Relaxed surfaces of PbTe (Fm-3m)

Miller indices refer to the conventional cell with roughly a = 6.5 Å. A slab's termination, or an adsorbate's site, needn't be the most stable one. Unless it was free, the lattice is the bulk crystal's, which may come from another functional.

A (100) slab (3 Pb and 3 Te atoms), relaxed in RPBE:
6
Lattice="4.7058 0 0 0 4.7058 0 0 0 21.075" pbc="T T F"
Te 2.353 2.353 7.248
Pb 0 0 7.382
Te 0 0 10.538
Pb 2.353 2.353 10.538
Pb 0 0 13.693
Te 2.353 2.353 13.827

A (100) slab with H added as an adsorbate (1 H, 6 Pb and 6 Te atoms), relaxed in RPBE with the first 8 atoms held:
13
Lattice="4.7058 4.7058 0 -4.7058 4.7058 0 0 0 21.075" pbc="T T F"
Te -2.353 2.353 5.998
Te 2.353 2.353 5.998
Pb 0 0 6.132
Pb 0 4.706 6.132
Te 0 0 9.288
Pb -2.353 2.353 9.288
Pb 2.353 2.353 9.288
Te 0 4.706 9.288
H 0.005 0.064 11.228
Pb -0.001 4.528 12.516
Te -2.352 2.357 12.665
Te -2.34 7.058 12.683
Pb 0.015 9.113 13.245

A (100) slab with H added as an adsorbate (1 H, 6 Pb and 6 Te atoms), relaxed in RPBE with the first 8 atoms held:
13
Lattice="4.7058 4.7058 0 -4.7058 4.7058 0 0 0 21.075" pbc="T T F"
Te -2.353 2.353 5.998
Te 2.353 2.353 5.998
Pb 0 0 6.132
Pb 0 4.706 6.132
Te 0 0 9.288
Pb -2.353 2.353 9.288
Pb 2.353 2.353 9.288
Te 0 4.706 9.288
Pb 4.264 4.654 12.536
Pb -0.442 4.772 12.534
Te 2.187 7.066 12.652
Te 2.023 2.364 13.282
H 1.839 2.37 14.983

A (100) slab with H added as an adsorbate (1 H, 6 Pb and 6 Te atoms, net moment 1 μB), relaxed in RPBE with the first 8 atoms held:
13
Lattice="4.7058 4.7058 0 -4.7058 4.7058 0 0 0 21.075" pbc="T T F"
Te -2.353 2.353 5.998
Te 2.353 2.353 5.998
Pb 0 0 6.132
Pb 0 4.706 6.132
Te 0 0 9.288
Pb -2.353 2.353 9.288
Pb 2.353 2.353 9.288
Te 0 4.706 9.288
Pb 4.329 4.701 12.545
Pb -0.4 4.828 12.547
Te 2.165 7.091 12.647
Te 2.012 2.406 13.214
H 1.767 2.442 14.904

A (100) slab with H added as an adsorbate (1 H, 6 Pb and 6 Te atoms), relaxed in RPBE with the first 8 atoms held:
13
Lattice="4.7058 4.7058 0 -4.7058 4.7058 0 0 0 21.075" pbc="T T F"
Te -2.353 2.353 5.998
Te 2.353 2.353 5.998
Pb 0 0 6.132
Pb 0 4.706 6.132
Te 0 0 9.288
Pb -2.353 2.353 9.288
Pb 2.353 2.353 9.288
Te 0 4.706 9.288
H -1.074 3.617 12.081
Pb -0.025 9.316 12.46
Te 2.302 7.031 12.686
Te -2.278 7.11 12.713
Pb 0.369 4.645 13.169

A (100) slab with H added as an adsorbate (1 H, 6 Pb and 6 Te atoms, net moment 0.8 μB), relaxed in RPBE with the first 8 atoms held:
13
Lattice="4.7058 4.7058 0 -4.7058 4.7058 0 0 0 21.075" pbc="T T F"
Te -2.353 2.353 5.998
Te 2.353 2.353 5.998
Pb 0 0 6.132
Pb 0 4.706 6.132
Te 0 0 9.288
Pb -2.353 2.353 9.288
Pb 2.353 2.353 9.288
Te 0 4.706 9.288
Pb 0.157 4.704 12.463
Te 2.387 2.387 12.648
Te 2.388 7.02 12.65
Pb -4.361 4.7 13.037
H -4.4 4.7 14.916

A (100) slab (6 Pb and 6 Te atoms), relaxed in RPBE with the first 8 atoms held:
12
Lattice="4.7058 4.7058 0 -4.7058 4.7058 0 0 0 21.075" pbc="T T F"
Te -2.353 2.353 5.998
Te 2.353 2.353 5.998
Pb 0 0 6.132
Pb 0 4.706 6.132
Te 0 0 9.288
Pb -2.353 2.353 9.288
Pb 2.353 2.353 9.288
Te 0 4.706 9.288
Pb 0.002 4.561 12.49
Pb 0.001 9.25 12.491
Te -2.344 2.377 12.617
Te 2.343 2.376 12.617

A (110) slab with H added as an adsorbate (1 H, 8 Pb and 8 Te atoms), relaxed in RPBE with the first 10 atoms held:
17
Lattice="6.655 0 0 0 9.4116 0 0 0 23.8316" pbc="T T F"
Te 3.328 0 5.894
Pb 0 0 6.256
Pb 3.328 2.029 8.231
Te 0 2.334 8.244
Te 0 7.077 8.244
Pb 3.328 7.382 8.231
Pb 0 0 10.38
Te 3.328 0 10.575
Te 3.328 4.706 10.756
Pb 0 4.706 10.952
Te 6.587 2.312 13.047
Pb 3.408 2.65 13.096
Pb 3.413 6.758 13.1
Te 6.592 7.094 13.053
Pb 0.514 4.701 14.884
Te 3.544 4.704 15.531
H 5.416 4.716 16.006

A (110) slab with H added as an adsorbate (1 H, 8 Pb and 8 Te atoms), relaxed in RPBE with the first 10 atoms held:
17
Lattice="6.655 0 0 0 9.4116 0 0 0 23.8316" pbc="T T F"
Te 3.328 0 5.894
Pb 0 0 6.256
Pb 3.328 2.029 8.231
Te 0 2.334 8.244
Te 0 7.077 8.244
Pb 3.328 7.382 8.231
Pb 0 0 10.38
Te 3.328 0 10.575
Te 3.328 4.706 10.756
Pb 0 4.706 10.952
Pb 3.417 7.009 12.776
Te 0.022 2.294 13.043
Pb 3.332 2.462 12.991
Te 6.622 6.913 13.22
H 3.299 5.792 14.807
Pb 6.645 4.5 15.163
Te 3.421 4.253 15.664

A (110) slab with H added as an adsorbate (1 H, 8 Pb and 8 Te atoms, net moment 1 μB), relaxed in RPBE with the first 10 atoms held:
17
Lattice="6.655 0 0 0 9.4116 0 0 0 23.8316" pbc="T T F"
Te 3.328 0 5.894
Pb 0 0 6.256
Pb 3.328 2.029 8.231
Te 0 2.334 8.244
Te 0 7.077 8.244
Pb 3.328 7.382 8.231
Pb 0 0 10.38
Te 3.328 0 10.575
Te 3.328 4.706 10.756
Pb 0 4.706 10.952
Te 6.61 2.303 13.048
Pb 3.377 2.623 13.076
Pb 3.4 6.761 13.096
Te 0 7.07 13.117
Pb 0.318 4.77 15.119
Te 3.355 4.678 15.406
H 6.537 5.365 16.872
